Relaxed structures from a DFT study of Ta substituting for Ni at the Σ3 (112)[1-10] symmetric tilt grain boundary in CsCl-type NiAl

They can include metastable forms and reference structures, such as a clean host or a free molecule. Learned potentials proposed many of the starting structures, and made any amorphous part.

A slab (Al88Ni87Ta), relaxed in r2SCAN with the first 24 atoms held:
176
Lattice="8.0999 4.9602 0 -8.0999 4.9602 0 0 0 37.57" pbc="T T F"
Al -3.037 2.486 18.064
Al 1.013 2.486 18.064
Ni -7.087 4.933 18.107
Ni -3.037 4.933 18.107
Ni 1.013 4.933 18.107
Ni 5.063 4.933 18.107
Al -3.037 7.446 18.064
Al 1.013 7.446 18.064
Al -1.012 0.849 19.371
Ni -5.062 3.335 19.375
Ni -1.012 3.335 19.375
Ni 3.038 3.335 19.375
Al -5.062 5.809 19.371
Al -1.012 5.809 19.371
Al 3.038 5.809 19.371
Ni -1.012 8.295 19.375
Ni -7.087 4.955 20.629
Ni -3.037 4.955 20.629
Ni 1.013 4.955 20.629
Ni 5.063 4.955 20.629
Al -3.037 2.508 20.678
Al 1.013 2.507 20.678
Al -3.037 7.468 20.678
Al 1.013 7.468 20.678
Al -3.039 4.099 6.501
Al 1.012 4.099 6.501
Al 5.061 4.099 6.501
Al 1.011 9.059 6.501
Ni 1.012 1.57 6.648
Ni -3.038 6.53 6.648
Ni 1.012 6.531 6.648
Ni 5.062 6.53 6.648
Al -1.013 2.476 7.499
Al 3.037 2.476 7.499
Al -1.013 7.436 7.499
Al 3.037 7.436 7.499
Ni -5.064 4.978 7.602
Ni -1.014 4.978 7.602
Ni 3.036 4.978 7.602
Ni 7.086 4.978 7.602
Al 1.012 0.804 8.838
Ni -3.037 3.284 8.803
Ni 1.013 3.284 8.803
Ni 5.063 3.284 8.802
Al -3.038 5.764 8.838
Al 1.012 5.764 8.837
Al 5.062 5.764 8.838
Ni 1.013 8.244 8.803
Ni -1.012 1.679 9.944
Al -5.062 4.143 9.933
Al -1.012 4.143 9.933
Al 3.038 4.143 9.933
Ni -5.062 6.64 9.944
Ni -1.012 6.639 9.944
Ni 3.038 6.639 9.944
Al -1.012 9.103 9.933
Al -3.037 2.469 11.134
Al 1.013 2.47 11.134
Ni -7.087 4.94 11.142
Ni -3.037 4.94 11.142
Ni 1.013 4.94 11.142
Ni 5.063 4.94 11.142
Al -3.037 7.43 11.134
Al 1.013 7.43 11.134
Al -1.012 0.827 12.291
Ni -5.062 3.3 12.277
Ni -1.012 3.3 12.277
Ni 3.038 3.3 12.277
Al -5.062 5.787 12.29
Al -1.012 5.787 12.29
Al 3.038 5.787 12.291
Ni -1.012 8.261 12.277
Ni 1.013 1.663 13.479
Al -3.037 4.138 13.464
Al 1.013 4.138 13.464
Al 5.063 4.138 13.464
Ni -3.037 6.623 13.479
Ni 1.013 6.623 13.479
Ni 5.063 6.624 13.48
Al 1.013 9.098 13.464
Al -1.011 2.483 14.643
Al 3.038 2.483 14.643
Ni -5.061 4.967 14.627
Ni -1.012 4.967 14.627
Ni 3.039 4.967 14.627
Ni 7.088 4.967 14.627
Al -1.011 7.443 14.643
Al 3.038 7.443 14.643
Al 1.013 0.83 15.805
Ni -3.036 3.326 15.787
Ni 1.014 3.327 15.788
Ni 5.064 3.326 15.788
Al -3.037 5.79 15.806
Al 1.013 5.791 15.805
Al 5.063 5.79 15.806
Ni 1.014 8.287 15.789
Ni -1.012 1.651 17.018
Al -5.062 4.141 16.985
Al -1.012 4.141 16.985
Al 3.038 4.141 16.984
Ni -5.062 6.612 17.017
Ni -1.012 6.612 17.017
Ni 3.038 6.611 17.017
Al -1.012 9.101 16.984
Ni -1.013 1.668 21.722
Ni -5.061 6.628 21.724
Ni -1.013 6.629 21.724
Ni 3.039 6.629 21.721
Al -5.063 4.16 21.756
Al -1.011 4.16 21.756
Al 3.038 4.159 21.759
Al -1.012 9.119 21.759
Al 1.01 0.847 22.933
Ni -3.038 3.352 22.945
Al -3.037 5.814 22.937
Al 1.015 5.807 22.933
Al 5.062 5.811 22.937
Ni 1.012 3.343 22.958
Ni 5.063 3.351 22.96
Ni 1.013 8.303 22.958
Al -1.016 2.498 24.088
Al 3.04 2.5 24.092
Ni -5.061 4.99 24.104
Ni -1.014 4.99 24.104
Ni 3.044 4.985 24.114
Ni 7.081 4.985 24.112
Al -1.016 7.46 24.092
Al 3.041 7.458 24.088
Ni 1.01 1.679 25.269
Al -3.038 4.158 25.268
Al 1.009 4.162 25.282
Al 5.062 4.161 25.311
Ni -3.038 6.642 25.296
Ni 1.013 6.639 25.269
Ni 5.062 6.634 25.283
Al 1.015 9.122 25.283
Al -1.017 0.841 26.442
Ni -5.056 3.31 26.423
Ni -1.021 3.31 26.422
Ni 3.033 3.306 26.43
Al -5.061 5.813 26.444
Al -1.017 5.813 26.445
Al 3.04 5.801 26.442
Ni -1.009 8.267 26.43
Al -3.038 2.502 27.625
Al 1.003 2.512 27.621
Ni -7.063 5.016 27.615
Ni -3.039 4.979 27.587
Ni 0.986 5.017 27.615
Al 1.02 7.472 27.621
Ni 5.062 4.994 27.711
Al -3.038 7.469 27.672
Al -5.049 4.146 28.723
Al -1.028 4.146 28.722
Al 3.001 4.141 28.716
Al -0.978 9.101 28.716
Ni -1.021 1.665 28.771
Ni -5.07 6.648 28.817
Ni -1.008 6.648 28.818
Ni 3.044 6.626 28.771
Ni 0.967 3.378 29.936
Ni 1.055 8.338 29.936
Al 0.987 0.853 30.003
Ni -3.038 3.358 29.952
Al -3.038 5.708 30.013
Al 1.037 5.814 30.002
Al 5.062 5.976 30.139
Ta 5.06 3.369 30.398
Ni -5.094 4.925 30.924
Ni -0.981 4.925 30.924
Ni 3.05 4.854 30.934
Ni 7.073 4.853 30.934
Al -0.988 2.495 31.09
Al 3.01 7.455 31.09
Al 2.724 2.41 31.278
Al -0.703 7.37 31.277

A slab (Al88Ni87Ta), relaxed in r2SCAN with the first 24 atoms held:
176
Lattice="8.0999 4.9602 0 -8.0999 4.9602 0 0 0 37.57" pbc="T T F"
Al -3.037 2.486 18.064
Al 1.013 2.486 18.064
Ni -7.087 4.933 18.107
Ni -3.037 4.933 18.107
Ni 1.013 4.933 18.107
Ni 5.063 4.933 18.107
Al -3.037 7.446 18.064
Al 1.013 7.446 18.064
Al -1.012 0.849 19.371
Ni -5.062 3.335 19.375
Ni -1.012 3.335 19.375
Ni 3.038 3.335 19.375
Al -5.062 5.809 19.371
Al -1.012 5.809 19.371
Al 3.038 5.809 19.371
Ni -1.012 8.295 19.375
Ni -7.087 4.955 20.629
Ni -3.037 4.955 20.629
Ni 1.013 4.955 20.629
Ni 5.063 4.955 20.629
Al -3.037 2.508 20.678
Al 1.013 2.507 20.678
Al -3.037 7.468 20.678
Al 1.013 7.468 20.678
Al 1.021 4.077 6.508
Al 5.061 4.272 6.542
Al 1.002 9.037 6.508
Al -3.039 4.145 6.564
Ni 1.045 1.552 6.669
Ni 0.978 6.511 6.669
Ni 5.061 6.629 6.659
Al 3.072 2.448 7.507
Al -0.992 2.468 7.519
Al -1.048 7.408 7.508
Al 3.014 7.429 7.519
Ni -5.093 4.947 7.647
Ni -0.985 4.947 7.646
Ni 3.038 4.963 7.591
Ni 7.084 4.962 7.59
Al -3.038 5.815 8.724
Ni -3.037 3.325 8.823
Ni 1.022 3.281 8.823
Ni 5.062 3.315 8.752
Ni 1.003 8.241 8.824
Al 0.996 0.801 8.856
Al 1.027 5.762 8.856
Al 5.062 5.809 8.85
Al 3.047 4.15 9.937
Ni -5.051 6.645 9.92
Ni -1.024 6.646 9.92
Al -1.023 9.11 9.937
Ni -1.014 1.683 9.968
Al -5.066 4.147 9.951
Al -1.009 4.148 9.951
Ni 3.039 6.643 9.967
Al -3.037 2.49 11.147
Al 1.022 2.467 11.14
Ni -3.037 4.97 11.107
Ni 5.063 4.958 11.143
Al -3.037 7.444 11.111
Al 1.004 7.427 11.14
Ni -7.096 4.936 11.158
Ni 1.022 4.936 11.158
Al -1.014 0.834 12.302
Ni -5.071 3.31 12.292
Ni -1.003 3.31 12.292
Ni 3.045 3.306 12.276
Al -5.059 5.795 12.282
Al -1.015 5.795 12.283
Al 3.041 5.794 12.302
Ni -1.019 8.266 12.277
Ni 1.016 1.664 13.481
Al 1.019 4.14 13.471
Al 5.063 4.147 13.465
Al -3.037 4.152 13.452
Ni -3.037 6.635 13.468
Ni 1.01 6.625 13.481
Ni 5.063 6.636 13.485
Al 1.007 9.1 13.471
Al -1.01 2.488 14.648
Al 3.041 2.487 14.642
Ni -5.062 4.972 14.621
Ni -1.012 4.972 14.621
Ni 3.039 4.972 14.636
Ni 7.087 4.972 14.636
Al -1.015 7.447 14.642
Al 3.036 7.448 14.648
Al 1.014 0.832 15.807
Ni -3.036 3.331 15.784
Ni 1.016 3.328 15.791
Ni 5.063 3.331 15.789
Al -3.037 5.794 15.801
Al 1.011 5.792 15.807
Al 5.063 5.795 15.808
Ni 1.01 8.288 15.791
Ni -1.011 1.652 17.019
Al -5.061 4.143 16.983
Al -1.012 4.143 16.983
Al 3.039 4.142 16.987
Ni -5.061 6.612 17.015
Ni -1.013 6.612 17.015
Ni 3.036 6.612 17.019
Al -1.013 9.102 16.987
Ni -1.011 1.669 21.722
Ni -5.063 6.63 21.723
Ni -1.011 6.63 21.723
Ni 3.038 6.629 21.721
Al -5.062 4.16 21.756
Al -1.012 4.16 21.756
Al 3.038 4.161 21.76
Al -1.012 9.121 21.76
Al 1.01 0.849 22.935
Al -3.037 5.808 22.934
Al 1.017 5.81 22.935
Al 5.063 5.806 22.935
Ni -3.037 3.344 22.951
Ni 1.011 3.348 22.954
Ni 5.063 3.344 22.959
Ni 1.015 8.307 22.954
Al -1.013 2.5 24.093
Al 3.037 2.502 24.093
Ni -5.066 4.989 24.105
Ni -1.008 4.989 24.104
Ni 3.038 4.984 24.117
Ni 7.088 4.985 24.117
Al -1.01 7.463 24.093
Al 3.039 7.46 24.093
Ni 1.011 1.679 25.277
Al -3.037 4.157 25.273
Al 1.014 4.16 25.283
Al 5.063 4.162 25.3
Ni -3.037 6.64 25.27
Ni 1.015 6.64 25.278
Ni 5.063 6.636 25.268
Al 1.012 9.12 25.283
Ni -5.07 3.313 26.439
Ni -1.004 3.314 26.439
Ni 3.03 3.309 26.444
Al -5.057 5.805 26.434
Al -1.017 5.805 26.433
Ni -1.005 8.27 26.444
Al -1.013 0.845 26.45
Al 3.038 5.805 26.451
Al -3.037 2.493 27.587
Al 1.003 2.509 27.636
Ni -7.078 5 27.618
Ni -3.037 4.985 27.604
Ni 1.003 5 27.617
Al -3.037 7.477 27.626
Al 1.022 7.469 27.637
Ni 5.063 5.017 27.656
Al -5.077 4.148 28.747
Al -0.998 4.147 28.747
Al 3.031 4.15 28.742
Al -1.006 9.11 28.743
Ni -1.008 1.677 28.804
Ni -5.079 6.633 28.754
Ni -0.995 6.633 28.754
Ni 3.035 6.637 28.804
Ni -3.039 3.394 29.874
Ni 5.062 3.397 29.948
Ni 1.01 3.357 29.962
Al -3.037 5.899 29.979
Ni 1.015 8.318 29.962
Al 1.017 0.856 30.071
Al 1.008 5.816 30.069
Al 5.062 5.877 30.14
Ni 3.038 4.897 30.927
Ni 7.085 4.897 30.927
Ni -4.961 4.947 30.987
Ni -1.114 4.947 30.988
Al 3.052 2.465 31.109
Al -1.028 7.426 31.109
Al -0.948 2.456 31.187
Al 2.972 7.415 31.188
Ta -3.039 3.976 32.137

A slab (Al88Ni87Ta), relaxed in r2SCAN with the first 24 atoms held:
176
Lattice="8.0999 4.9602 0 -8.0999 4.9602 0 0 0 37.57" pbc="T T F"
Al -3.037 2.486 18.064
Al 1.013 2.486 18.064
Ni -7.087 4.933 18.107
Ni -3.037 4.933 18.107
Ni 1.013 4.933 18.107
Ni 5.063 4.933 18.107
Al -3.037 7.446 18.064
Al 1.013 7.446 18.064
Al -1.012 0.849 19.371
Ni -5.062 3.335 19.375
Ni -1.012 3.335 19.375
Ni 3.038 3.335 19.375
Al -5.062 5.809 19.371
Al -1.012 5.809 19.371
Al 3.038 5.809 19.371
Ni -1.012 8.295 19.375
Ni -7.087 4.955 20.629
Ni -3.037 4.955 20.629
Ni 1.013 4.955 20.629
Ni 5.063 4.955 20.629
Al -3.037 2.508 20.678
Al 1.013 2.507 20.678
Al -3.037 7.468 20.678
Al 1.013 7.468 20.678
Al -3.037 3.677 6.195
Ta -3.039 6.25 6.241
Al 5.061 3.994 6.381
Al 0.983 4.09 6.498
Al 1.043 9.05 6.497
Ni 1.052 1.556 6.633
Ni 0.974 6.517 6.633
Ni 5.063 6.356 6.684
Al -0.995 2.42 7.496
Ni -4.956 4.979 7.486
Ni -1.118 4.978 7.486
Al 3.021 7.381 7.497
Al 3.025 2.494 7.574
Ni 3.027 4.947 7.627
Ni 7.097 4.946 7.625
Al -1 7.453 7.573
Ni -3.037 3.304 8.697
Al 1.037 0.786 8.819
Ni 1.005 3.271 8.801
Ni 5.063 3.311 8.796
Al 0.988 5.746 8.819
Ni 1.02 8.231 8.801
Al -3.037 5.795 8.859
Al 5.063 5.762 8.873
Ni -0.997 1.679 9.947
Al -5.048 4.137 9.902
Al -1.026 4.138 9.903
Ni 3.022 6.639 9.946
Al 3.026 4.139 9.954
Ni -5.077 6.631 9.993
Ni -0.997 6.632 9.993
Al -1 9.099 9.953
Al -3.038 2.48 11.101
Al 1.008 2.479 11.142
Ni -3.037 4.942 11.126
Ni 5.064 4.937 11.144
Ni -7.067 4.951 11.136
Ni 0.994 4.952 11.137
Al -3.037 7.437 11.14
Al 1.018 7.439 11.142
Al -1.007 0.83 12.288
Ni -5.051 3.303 12.268
Ni -1.023 3.302 12.268
Ni 3.033 3.307 12.3
Al -5.056 5.786 12.305
Al -1.017 5.786 12.305
Al 3.033 5.79 12.288
Ni -1.007 8.268 12.3
Ni 1.015 1.67 13.484
Al -3.037 4.139 13.46
Al 1.005 4.144 13.463
Al 5.063 4.143 13.468
Ni -3.037 6.625 13.489
Ni 1.011 6.63 13.484
Ni 5.063 6.626 13.466
Al 1.021 9.105 13.462
Al -1.015 2.484 14.638
Ni -5.057 4.966 14.635
Ni -1.017 4.966 14.635
Ni 3.036 4.97 14.625
Ni 7.091 4.969 14.625
Al 3.041 7.445 14.638
Al 3.037 2.484 14.651
Al -1.011 7.444 14.651
Al 1.014 0.831 15.807
Ni -3.037 3.329 15.789
Ni 1.01 3.326 15.786
Ni 5.063 3.327 15.79
Al -3.037 5.791 15.81
Al 1.012 5.791 15.807
Al 5.063 5.792 15.802
Ni 1.017 8.287 15.787
Ni -1.013 1.65 17.014
Al -5.062 4.14 16.987
Al -1.012 4.14 16.987
Al 3.037 4.142 16.985
Ni -5.062 6.611 17.02
Ni -1.012 6.611 17.02
Ni 3.039 6.61 17.013
Al -1.011 9.102 16.985
Ni -1.012 1.669 21.723
Ni -5.061 6.629 21.722
Ni -1.012 6.629 21.722
Ni 3.038 6.629 21.723
Al -5.062 4.16 21.757
Al -1.012 4.16 21.757
Al 3.038 4.16 21.757
Al -1.012 9.12 21.757
Al 1.013 0.85 22.933
Al -3.037 5.81 22.933
Al 1.013 5.81 22.933
Al 5.063 5.81 22.933
Ni -3.037 3.347 22.956
Ni 1.013 3.346 22.957
Ni 5.063 3.347 22.957
Ni 1.013 8.307 22.957
Al -1.012 2.504 24.09
Al 3.038 2.503 24.09
Ni -5.061 4.99 24.106
Ni -1.012 4.99 24.106
Ni 3.038 4.99 24.106
Ni 7.088 4.99 24.106
Al -1.012 7.464 24.089
Al 3.038 7.464 24.09
Ni 1.013 1.689 25.272
Al -3.037 4.169 25.286
Al 1.013 4.169 25.286
Al 5.063 4.169 25.287
Ni -3.037 6.649 25.272
Ni 1.013 6.649 25.272
Ni 5.063 6.649 25.271
Al 1.013 9.129 25.286
Al -1.012 0.849 26.434
Ni -5.062 3.315 26.431
Ni -1.012 3.315 26.431
Ni 3.038 3.314 26.431
Al -5.062 5.809 26.434
Al -1.012 5.809 26.433
Al 3.038 5.809 26.434
Ni -1.012 8.275 26.431
Al -3.037 2.522 27.633
Al 1.013 2.522 27.633
Ni -7.087 5.02 27.626
Ni -3.037 5.02 27.626
Ni 1.013 5.02 27.626
Ni 5.063 5.02 27.626
Al -3.038 7.482 27.633
Al 1.013 7.483 27.633
Al -5.063 4.146 28.73
Al -1.013 4.146 28.73
Al 3.037 4.146 28.73
Al -1.013 9.106 28.73
Ni -1.013 1.667 28.763
Ni -5.063 6.627 28.763
Ni -1.013 6.627 28.763
Ni 3.037 6.627 28.763
Ni -3.039 3.36 29.966
Ni 1.011 3.36 29.966
Ni 5.061 3.36 29.966
Ni 1.011 8.32 29.966
Al 1.012 0.859 30.067
Al -3.038 5.819 30.067
Al 1.012 5.819 30.067
Al 5.062 5.819 30.067
Ni -5.063 4.915 30.917
Ni -1.013 4.915 30.917
Ni 3.037 4.915 30.917
Ni 7.087 4.915 30.917
Al -1.013 2.484 31.066
Al 3.037 2.484 31.066
Al -1.013 7.444 31.066
Al 3.037 7.444 31.066
